Relaxed surfaces of Y10Tl4C3 (I4/mmm)

Miller indices refer to the conventional cell with roughly a = 4.9 Å, c = 35.8 Å. A slab's termination, or an adsorbate's site, needn't be the most stable one. Unless it was free, the lattice is the bulk crystal's, which may come from another functional.

A (001) slab (3 C, 4 Tl and 10 Y atoms, net moment 1.2 μB), relaxed in r2SCAN:
17
Lattice="4.9065 0 0 0 4.9065 0 0 0 30.13" pbc="T T F"
Y 0 0 7.784
Tl 2.453 2.453 8.049
C 0 0 10.112
Y 2.453 0 10.178
Y 0 2.453 10.178
Y 0 0 12.615
Tl 2.453 2.453 12.636
C 0 0 15.065
Y 2.453 0 15.065
Y 0 2.453 15.065
Y 0 0 17.515
Tl 2.453 2.453 17.494
C 0 0 20.018
Y 2.453 0 19.952
Y 0 2.453 19.952
Tl 2.453 2.453 22.081
Y 0 0 22.346

A (101) slab (9 C, 12 Tl and 30 Y atoms, net moment 2.9 μB), relaxed in r2SCAN with the first 19 atoms held:
51
Lattice="4.9065 0 0 -2.4533 17.6445 0 0 0 29.4435" pbc="T T F"
Tl 2.453 5.852 12.076
Y 2.453 8.937 12.509
Y 0 11.441 12.86
C 2.453 11.395 12.854
Y 2.453 13.844 13.198
Y 0 16.28 13.54
C 2.453 16.28 13.54
Y 0 1.072 13.882
C 0 3.52 14.226
Y 2.453 3.474 14.219
Y 0 5.979 14.571
Tl 0 9.063 15.004
Y 2.453 11.1 15.29
Tl 0 13.547 15.634
Y 2.453 15.939 15.969
Tl 2.453 0.686 16.305
Y 0 3.133 16.649
Tl 2.453 5.17 16.935
Y 2.453 8.255 17.368
Y 0 12.095 8.019
C 2.453 11.901 8.093
Y 2.453 9.549 8.296
Y 2.453 14.558 8.274
Y 0 16.98 8.642
C 2.453 16.915 8.724
Y 0 1.772 8.967
Y 2.453 4.225 9.294
C 0 4.183 9.442
Y 0 6.589 10.095
Tl 0 9.717 10.17
Y 2.453 11.949 10.481
Tl 0 14.257 10.711
Y 2.453 16.629 11.073
Tl 2.453 1.34 11.388
Y 0 3.715 11.769
Y 0 10.782 17.723
C 2.453 10.678 17.841
Y 2.453 13.178 18.103
Y 0 15.637 18.393
C 2.453 15.631 18.463
Y 0 0.393 18.635
Y 2.453 2.803 19.083
Y 0 5.34 19.1
C 0 2.883 19.271
Tl 0 8.454 19.895
Y 2.453 10.525 20.181
Tl 0 12.977 20.192
Tl 2.453 6.65 20.476
Y 2.453 15.362 20.795
Tl 2.453 0.112 20.894
Y 0 2.09 21.436

A (114) slab (12 C, 16 Tl and 40 Y atoms, net moment 4.5 μB), relaxed in r2SCAN:
68
Lattice="6.9389 0 0 3.4694 18.8005 0 0 0 28.198" pbc="T T F"
Y 4.728 0.441 8.079
Y 3.451 16.586 8.335
Tl 7.062 16.318 8.501
Tl 6.986 7.652 8.76
Y 5.407 4.836 9.132
Y 8.617 13.541 9.054
Y 5.299 13.559 9.054
C 10.121 18.67 9.202
Y 1.837 5.003 9.378
Y 3.687 8.309 9.457
C 3.728 6.142 9.662
Y 6.962 10.541 10.044
Tl 3.475 11.22 10
Y 7.045 2.088 10.093
Tl 3.472 2.202 10.256
Y 5.39 18.119 10.599
C 6.938 12.935 10.653
C 6.931 4.501 10.983
Y 8.823 18.015 11.099
Tl 3.474 15.196 11.541
Y 6.946 15.201 11.606
Tl 3.409 6.462 12.01
Y 6.832 6.767 12.021
Y 5.208 12.386 12.383
Y 8.67 12.373 12.354
Y 5.171 3.774 12.541
C 6.865 17.479 12.476
Y 1.661 3.809 12.649
Y 3.488 9.424 13.148
Tl 6.903 9.76 13.222
Y 3.403 0.946 13.362
Tl 6.908 0.946 13.367
C 3.457 11.729 13.943
Y 4.972 16.915 13.895
C 3.458 3.229 14.255
Y 8.441 16.843 14.304
Y 3.402 14.012 14.837
Tl 6.907 14.012 14.832
Tl 6.907 5.199 14.977
Y 3.487 5.536 15.048
Y 8.596 11.149 15.545
Y 5.166 11.183 15.661
C 3.395 16.28 15.722
Y 1.732 2.586 15.843
Y 5.208 2.574 15.817
Y 6.827 8.191 16.18
Tl 3.403 8.495 16.184
Y 3.477 18.558 16.591
Tl 6.944 18.563 16.657
Y 5.353 15.744 17.1
C 6.931 10.46 17.217
C 6.939 2.023 17.545
Y 8.86 15.642 17.6
Tl 3.471 12.758 17.943
Y 7.047 12.871 18.105
Tl 3.476 3.74 18.2
Y 6.966 4.418 18.154
C 3.741 8.818 18.529
Y 3.693 6.651 18.739
Y 1.847 9.956 18.812
C 6.652 15.09 18.996
Y 1.68 1.417 19.144
Y 5.301 1.4 19.145
Y 5.415 10.123 19.072
Tl 6.995 7.307 19.437
Tl 3.594 17.441 19.697
Y 6.921 17.173 19.864
Y 4.729 14.518 20.119

A (110) slab (9 C, 12 Tl and 30 Y atoms, net moment 2.3 μB), relaxed in r2SCAN:
51
Lattice="6.9389 0 0 -3.4694 17.4731 0 0 0 25.7083" pbc="T T F"
Y 4.848 0 7.977
Y 4.946 4.764 7.969
Y 1.477 12.709 7.969
Y 0.187 2.398 9.137
Y 3.657 15.075 9.137
C 6.716 0 9.265
C -0.184 4.879 9.323
C 3.286 12.594 9.323
Tl 3.597 7.064 9.541
Tl 0.127 10.409 9.541
Tl 3.592 2.402 9.552
Y -0.01 7.28 9.601
Y 3.46 10.193 9.601
Tl 0.122 15.071 9.552
Y 1.837 0 11
Y 1.823 4.802 11.006
Y -1.646 12.671 11.006
Y 5.336 0 11.198
Y 5.292 4.709 11.212
Y 1.822 12.764 11.212
C 3.441 0 12.854
Tl 0.079 2.356 12.854
Y 3.419 2.406 12.854
C 3.437 4.886 12.854
Tl 0.055 6.883 12.854
Y 3.464 7.355 12.854
Y -0.006 10.118 12.854
Tl 3.524 10.59 12.854
C -0.033 12.587 12.854
Y -0.05 15.068 12.854
Tl 3.548 15.117 12.854
Y 5.336 0 14.51
Y 5.292 4.709 14.496
Y 1.822 12.764 14.496
Y 1.837 0 14.708
Y 1.823 4.802 14.703
Y -1.646 12.671 14.703
Y -0.01 7.28 16.107
Y 3.46 10.193 16.107
Tl 3.592 2.402 16.156
Tl 3.597 7.064 16.167
Tl 0.127 10.409 16.167
Tl 0.122 15.071 16.156
C 6.716 0 16.444
C -0.184 4.879 16.385
C 3.286 12.594 16.385
Y 0.187 2.398 16.571
Y 3.657 15.075 16.571
Y 4.848 0 17.732
Y 4.946 4.764 17.739
Y 1.477 12.709 17.739

A (211) slab (15 C, 20 Tl and 50 Y atoms, net moment 2.5 μB), relaxed in r2SCAN with the first 31 atoms held:
85
Lattice="10.9714 0 0 3.2914 17.5075 0 0 0 26.0984" pbc="T T F"
Y 9.874 15.189 11.089
C 9.874 12.722 11.244
Y 4.389 12.768 11.241
Y 9.874 10.245 11.4
Tl 9.874 7.136 11.595
Y 4.389 5.083 11.724
Tl 9.874 2.617 11.879
Y 4.389 0.206 12.03
Tl 13.166 15.303 12.181
Y 7.68 12.837 12.336
Tl 2.194 10.784 12.465
Y 2.194 7.675 12.66
C 2.194 5.198 12.816
Y 7.68 5.152 12.819
Y 2.194 2.731 12.971
C 2.194 0.275 13.125
Y 7.68 0.275 13.125
Y 5.486 15.327 13.279
C 5.486 12.859 13.434
Y 10.971 12.906 13.431
Y 5.486 10.382 13.59
Tl 5.486 7.273 13.785
Y 10.971 5.22 13.914
Tl 5.486 2.754 14.069
Y 10.971 0.344 14.22
Tl 8.777 15.441 14.371
Y 3.291 12.975 14.526
Tl 8.777 10.922 14.655
Y 8.777 7.813 14.85
Y 3.291 5.289 15.009
C 8.777 5.336 15.006
Y 12.066 6.18 7.457
Y 5.471 17.099 7.843
Y 5.391 12.772 8.049
Tl 10.928 15.036 8.202
Y 11.247 2.416 8.482
Y 5.162 4.695 8.54
C 10.951 4.684 8.528
Y 3.072 15.023 8.776
C 3.484 17.453 8.766
Y 8.864 17.489 8.807
C 3.44 12.503 9.074
Y 8.785 12.784 9.131
Tl 3.382 7.026 9.382
Tl 11.596 8.657 9.383
Y 8.863 4.933 9.487
Y 3.593 10.109 9.553
Tl 3.346 2.311 9.703
Y 8.84 0.131 9.787
Tl 6.693 10.674 10.127
Y 12.103 12.592 10.057
Tl 6.606 15.15 10.07
C 6.51 5.11 10.376
Y 1.124 4.968 10.604
Y 6.489 7.602 10.683
Y 6.585 2.604 10.817
C 6.596 0.164 10.862
Y 1.083 0.093 10.978
Y 8.704 2.826 15.109
Y 3.205 0.43 15.4
C 8.832 0.381 15.366
Y 12.136 15.458 15.404
Y 12.122 10.493 15.596
Y 6.553 13.161 15.665
C 12.118 12.954 15.856
Tl 11.935 7.417 16.09
Tl 1.107 2.952 16.2
Y 6.477 5.372 16.241
Tl 4.271 15.625 16.375
Y 6.555 0.27 16.536
Y 4.097 7.982 16.661
Tl 7.028 9.431 16.801
Y 9.749 13.32 16.772
Tl 4.312 11.072 16.9
Y 9.854 5.243 17.092
C 4.221 5.641 17.159
C 4.435 0.477 17.366
Y 10.016 0.603 17.387
Y 4.392 2.753 17.573
Y 13.459 13.379 17.707
C 7.661 13.538 17.772
Tl 7.697 2.954 18.028
Y 7.097 15.799 17.953
Y 2.259 5.41 18.138
Y 6.651 11.918 18.778

A (215) slab (15 C, 20 Tl and 50 Y atoms, net moment 6.3 μB), relaxed in r2SCAN with the first 33 atoms held:
85
Lattice="10.9714 0 0 -5.4857 18.314 0 0 0 25.4717" pbc="T T F"
C 0 3.286 10.804
Y 5.486 3.286 10.804
Y -1.097 13.868 10.932
Tl 3.291 5.919 11.127
Y -3.291 16.61 11.221
Y 1.097 8.605 11.434
C 6.583 8.65 11.42
Y 0 0.939 11.541
Tl 2.194 14.647 11.837
Y 8.777 3.615 11.851
Tl -1.097 10.896 11.865
Y 6.583 6.291 12.161
Y 0 16.938 12.268
C 5.486 16.894 12.282
Y 4.389 8.934 12.481
Tl 3.291 1.311 12.574
Y 2.194 11.675 12.77
Y 1.097 3.944 12.898
C 6.583 3.944 12.898
Y 5.486 14.526 13.025
Tl -1.097 6.576 13.221
Y 3.291 17.267 13.314
C 2.194 9.307 13.514
Y 7.68 9.263 13.528
Y 6.583 1.596 13.635
Y 4.389 4.272 13.944
Tl -2.194 15.305 13.931
Tl 5.486 11.554 13.958
Y 2.194 6.948 14.254
Y -4.389 17.596 14.361
C 1.097 17.551 14.375
Y 0 9.591 14.574
Tl 9.874 1.968 14.668
Tl -0.112 13.395 7.648
Y 6.552 2.188 7.867
Y 4.611 4.94 8.024
Y -2.42 15.651 8.19
Y 2.108 7.579 8.336
Tl 1.261 0.175 8.687
C 4.56 2.758 8.698
Tl -2.6 11.689 8.684
Y 9.957 2.55 8.817
Y 0.984 16.203 8.791
Y 0.3 10.5 8.929
Tl 7.656 5.191 9.096
C 0.129 8.098 9.327
Y 3.383 13.089 9.349
Y 4.281 0.355 9.448
Y 5.537 8.057 9.371
C 2.784 15.171 9.48
Y 2.223 3.082 9.669
Tl 3.327 10.116 9.763
Tl 6.543 13.964 9.886
Y -0.126 5.689 10.011
Y 4.467 16.506 10
C -1.125 16.235 10.078
Y -2.172 8.381 10.261
Tl 7.637 0.699 10.512
Y 6.415 11.103 11.02
Y -2.152 12.276 14.738
Y 1.029 15.149 14.91
Y 7.648 4.66 14.975
C 2.282 4.582 15.132
Tl 5.533 7.269 15.204
Y -1.114 17.918 15.505
C -2.198 10.042 15.692
Y 2.373 2.228 15.797
Y 3.228 9.702 15.769
Tl 0.999 12.251 15.867
Tl 4.365 16.128 16.106
Y 0.001 4.802 16.172
C 4.816 11.179 16.298
Y 3.964 13.183 16.302
Y 2.122 18.257 16.407
C -3.421 18.025 16.493
Tl 5.47 2.569 16.562
Y 8.709 7.429 16.604
Y -3.502 15.714 16.791
C 8.826 5.129 16.925
Y 3.524 5.39 16.938
Y 6.646 10.101 16.862
Tl 0.916 7.777 17.117
Y 0.074 0.361 17.407
Y -0.889 10.528 17.555
Y 8.225 3.307 17.934

A (213) slab (15 C, 20 Tl and 50 Y atoms, net moment 0.7 μB), relaxed in r2SCAN with the first 33 atoms held:
85
Lattice="10.9714 0 0 -1.0971 17.7804 0 0 0 25.9291" pbc="T T F"
Tl 7.68 8.651 10.972
Y 5.486 14.4 11.005
C 4.389 1.625 11.179
Y 9.874 1.625 11.179
Y 2.194 6.63 11.353
Tl 0 12.379 11.386
Y 3.291 16.987 11.634
Tl 7.68 4.201 11.81
Y 0 9.318 11.963
C 3.291 14.558 12.092
Y 8.777 14.603 12.083
Y 2.194 1.828 12.257
Y 5.486 6.833 12.431
C 0 6.878 12.422
Y 3.291 12.118 12.552
Tl 6.583 17.235 12.704
Y 0 4.449 12.88
Tl 3.291 9.057 13.128
Y 1.097 14.806 13.162
C 0 2.031 13.335
Y 5.486 2.031 13.335
Y 8.777 7.036 13.509
Tl 6.583 12.785 13.542
Y 9.874 17.393 13.791
Tl 3.291 4.607 13.966
Y 6.583 9.724 14.119
Y 4.389 15.01 14.24
C 9.874 14.964 14.248
Y 8.777 2.234 14.413
Y 1.097 7.239 14.587
C 6.583 7.285 14.579
Y 9.874 12.524 14.708
Tl 2.194 17.641 14.861
Y 6.34 13.861 7.931
Y 9.035 8.328 8.043
Y -0.038 0.904 8.095
Y 9.07 3.737 8.349
Y 3.021 5.84 8.257
C 8.702 6.134 8.308
Y 9.816 14.252 8.647
Tl 4.558 16.555 8.714
Tl 1.097 8.097 8.791
Y 1.495 11.038 8.934
C 8.964 1.346 9.015
C 0.652 13.058 9.045
Y 3.397 1.169 9.114
Y 6.649 6.043 9.298
Tl 4.507 11.892 9.405
Y 7.588 16.677 9.474
Tl 1.161 3.626 9.67
C 7.673 14.155 9.828
Y 2.271 14.409 9.794
Y 6.663 1.572 9.992
Y 4.399 8.889 10.012
C 4.334 6.422 10.055
Y 9.969 6.251 10.288
Y 7.662 11.745 10.474
Tl -0.031 16.858 10.569
Y 4.338 4.031 10.802
Y 6.588 4.833 14.98
Tl 9.856 9.48 15.325
Y 1.058 2.526 15.486
Y 7.639 15.135 15.461
C 6.666 2.415 15.629
Y 4.332 7.378 15.796
Tl 2.066 13.224 15.771
Y 2.18 10.102 16.013
Y 5.655 17.75 16.013
Tl 9.906 5.11 16.065
Y -0.02 15.502 16.333
C 5.309 15.282 16.399
Y 5.114 12.843 16.503
Y 4.386 2.511 16.7
Y 7.596 7.575 16.681
C 2.006 7.76 16.715
Tl 9.865 0.227 16.821
Tl 7.937 11.499 16.864
Tl 5.36 9.855 17.333
Y 2.165 5.119 17.404
Y 3.314 15.743 17.366
C 2.23 2.802 17.478
Y 7.919 2.972 17.518
Y 0.041 7.797 17.681
Tl 5.509 5.27 17.876
Y 1.639 0.86 18.273

A (112) slab (12 C, 16 Tl and 40 Y atoms, net moment 1.5 μB), relaxed in r2SCAN with the first 26 atoms held:
68
Lattice="6.9389 0 0 0 17.8142 0 0 0 28.912" pbc="T T F"
Y 1.735 4.455 12.005
Y 5.204 4.455 12.005
Y 3.469 14.725 12.275
Tl 0 14.77 12.284
C 3.469 17.139 12.755
Tl 0 1.693 13.225
Y 3.469 1.738 13.234
Y 1.735 12.008 13.504
Y 5.204 12.008 13.504
C 3.469 4.163 13.715
Tl 0 6.134 14.107
Y 3.469 6.597 14.199
Y 1.735 16.801 14.456
Y 5.204 16.801 14.456
Y 0 9.19 14.713
Tl 3.469 9.653 14.805
C 0 11.624 15.197
Y 1.735 3.779 15.408
Y 5.204 3.779 15.408
Y 0 14.05 15.678
Tl 3.469 14.094 15.687
C 0 16.463 16.158
Tl 3.469 1.017 16.628
Y 0 1.062 16.637
Y 1.735 11.332 16.907
Y 5.204 11.332 16.907
Y 4.701 0.256 8.059
Y 0.379 10.664 8.248
C 0.067 12.811 8.597
Y 6.872 15.322 8.616
Y 1.694 5.159 8.699
Y 5.23 5.255 8.741
Tl 4.931 8.759 8.85
Tl 3.587 15.373 9.07
C 6.647 17.772 9.242
Y 0.019 2.308 9.692
Tl 3.472 2.566 9.816
Y 5.157 12.638 9.996
C 0.016 4.923 10.202
Y 1.688 12.949 10.216
Tl 3.407 6.826 10.746
Y 1.849 17.437 10.805
Y 0.034 7.295 11.102
Y 5.348 17.39 11.185
Tl 0.031 10.341 11.41
Y 3.369 9.866 11.5
C 3.469 12.249 11.788
C 6.938 3.538 17.124
Y 6.839 5.921 17.412
Tl 3.501 5.446 17.502
Y 1.878 16.212 17.727
Y 3.503 8.492 17.81
Y 5.318 16.164 18.107
Tl 6.877 8.962 18.166
Y 5.157 2.838 18.696
C 3.485 10.865 18.71
Y 1.688 3.149 18.916
Tl 0.002 13.221 19.096
Y 3.488 13.479 19.22
C 3.177 15.83 19.671
Tl 0.117 0.414 19.842
Tl 1.461 7.028 20.062
Y 1.76 10.532 20.171
Y 5.164 10.628 20.213
Y 3.402 0.465 20.297
C 3.536 2.976 20.315
Y 3.848 5.123 20.664
Y 1.231 15.531 20.853

A (215) slab (15 C, 20 Tl and 50 Y atoms, net moment 7.2 μB), relaxed in r2SCAN with the first 32 atoms held:
85
Lattice="10.9714 0 0 -5.4857 18.314 0 0 0 25.7953" pbc="T T F"
Y -1.097 13.868 10.932
Tl 3.291 5.919 11.127
Y -3.291 16.61 11.221
Y 1.097 8.605 11.434
C 6.583 8.65 11.42
Y 0 0.939 11.541
Tl 2.194 14.647 11.837
Y 8.777 3.615 11.851
Tl -1.097 10.896 11.865
Y 6.583 6.291 12.161
Y 0 16.938 12.268
C 5.486 16.894 12.282
Y 4.389 8.934 12.481
Tl 3.291 1.311 12.574
Y 2.194 11.675 12.77
Y 1.097 3.944 12.898
C 6.583 3.944 12.898
Y 5.486 14.526 13.025
Tl -1.097 6.576 13.221
Y 3.291 17.267 13.314
C 2.194 9.307 13.514
Y 7.68 9.263 13.528
Y 6.583 1.596 13.635
Y 4.389 4.272 13.944
Tl -2.194 15.305 13.931
Tl 5.486 11.554 13.958
Y 2.194 6.948 14.254
Y -4.389 17.596 14.361
C 1.097 17.551 14.375
Y 0 9.591 14.574
Tl 9.874 1.968 14.668
Y -2.194 12.333 14.864
Y 6.555 2.263 7.928
Y 4.583 4.961 8.083
Y -2.302 15.673 8.232
Y 2.084 7.608 8.307
Tl 1.027 13.422 8.543
Tl 1.223 0.116 8.706
Y 9.947 2.513 8.79
C 4.552 2.782 8.75
Y 0.137 10.48 8.998
Y 1.095 16.519 8.965
Tl 7.645 5.174 9.113
C 2.76 14.968 9.223
C 0.107 8.111 9.323
Y 4.22 0.405 9.443
Y 5.57 8.062 9.361
Y 3.922 13.012 9.582
Y 2.208 3.077 9.655
Tl 3.286 10.104 9.728
Tl 6.781 13.96 9.915
Y -0.095 5.653 9.976
Y 4.435 16.392 10.031
C -1.065 16.311 10.082
Y -2.16 8.214 10.316
Tl 7.676 0.75 10.565
C 0.004 3.306 10.712
Y 5.435 3.293 10.917
Y 6.771 11.045 10.855
Y 7.627 4.664 15.005
Y 0.918 15.19 14.981
C 2.272 4.589 15.099
Tl 5.483 7.217 15.159
Y -1.123 17.974 15.483
Y 3.252 9.814 15.74
C -2.248 9.957 15.695
Y 2.376 2.239 15.804
Tl 0.885 12.246 15.88
Tl 4.369 16.152 16.13
Y 0.026 4.746 16.197
Y 3.734 13.22 16.158
Y 2.108 18.283 16.437
C 4.914 11.28 16.532
C -3.42 18.119 16.466
Tl 5.491 2.587 16.558
Y -2.141 7.379 16.596
Y 6.58 9.73 16.792
Y -3.442 15.787 16.836
C 8.849 5.087 16.923
Y 3.497 5.377 16.943
Tl 0.967 7.787 17.083
Tl 6.617 12.849 17.204
Y 0.079 0.443 17.428
Y -1.028 10.514 17.566
Y 8.301 3.248 17.946
